Relaxed crystal structures

Li4CoCuN2 (P6/mmm), relaxed in r2SCAN+rVV10:
{"group": "P6/mmm", "cell": {"a": 3.732, "c": 7.146}, "sites": [["Co", "1a", 0, 0, 0], ["Cu", "1b", 0, 0, 0.5], ["N", "2e", 0, 0, 0.2473], ["Li", "4h", "1/3", "2/3", 0.2309]]}

Cu(NH2)2 (C2/m), relaxed in r2SCAN+rVV10:
{"group": "C2/m", "cell": {"a": 6.346, "b": 3.015, "c": 6.234, "beta": 112.14}, "sites": [["Cu", "2a", 0, 0, 0], ["N", "4i", 0.5617, 0, 0.226], ["H", "4i", 0.7186, 0, 0.3563], ["H", "4i", 0.4501, 0, 0.3085]]}

CuMn2P2N5 (Cmc21), relaxed in r2SCAN+rVV10:
{"group": "Cmc2_1", "cell": {"a": 15.011, "b": 5.683, "c": 4.886}, "sites": [["Cu", "4a", 0, 0.365, 0.985], ["P", "8b", 0.0952, 0.8537, -0.0224], ["Mn", "8b", 0.1953, 0.3545, 0.9727], ["N", "4a", 0, 0.2827, 0.3987], ["N", "8b", 0.0975, 0.889, 0.3173], ["N", "8b", 0.1798, 0.3, 0.3909]]}

CuMn2P2N5 (Cmc21), relaxed in r2SCAN+U:
{"group": "Cmc2_1", "cell": {"a": 15.138, "b": 5.765, "c": 4.906}, "sites": [["Cu", "4a", 0, 0.3654, 0.985], ["P", "8b", 0.0949, 0.8533, 0.9763], ["Mn", "8b", 0.1947, 0.3482, 0.9691], ["N", "4a", 0, 0.2805, 0.4013], ["N", "8b", 0.0979, 0.8943, 0.3137], ["N", "8b", 0.1784, 0.3022, 0.3944]]}

CuCo2P2N5 (Cmc21), relaxed in r2SCAN+rVV10:
{"group": "Cmc2_1", "cell": {"a": 14.708, "b": 5.499, "c": 4.896}, "sites": [["Cu", "4a", 0, 0.3513, 0.985], ["P", "8b", 0.0978, 0.8487, 0.9779], ["Co", "8b", 0.1978, 0.3446, 0.9832], ["N", "4a", 0, 0.2865, 0.3997], ["N", "8b", 0.1015, 0.8847, 0.3177], ["N", "8b", 0.1832, 0.3126, 0.3854]]}

CuCr2P2N5 (Cmc21), relaxed in r2SCAN+rVV10:
{"group": "Cmc2_1", "cell": {"a": 15.501, "b": 5.457, "c": 4.78}, "sites": [["Cu", "4a", 0, 0.3586, 0.985], ["P", "8b", 0.0933, 0.8508, 0.9785], ["Cr", "8b", 0.2102, 0.3417, 0.9742], ["N", "4a", 0, 0.279, 0.3979], ["N", "8b", 0.0992, 0.8789, 0.323], ["N", "8b", 0.1731, 0.3189, 0.3801]]}

CuFe2P2N5 (Cmc21), relaxed in r2SCAN+rVV10:
{"group": "Cmc2_1", "cell": {"a": 14.95, "b": 5.516, "c": 4.865}, "sites": [["Cu", "4a", 0, 0.3533, 0.985], ["P", "8b", 0.0959, 0.8497, 0.9786], ["Fe", "8b", 0.2041, 0.3412, 0.967], ["N", "4a", 0, 0.2861, 0.4006], ["N", "8b", 0.1003, 0.8849, 0.3198], ["N", "8b", 0.1795, 0.3149, 0.386]]}
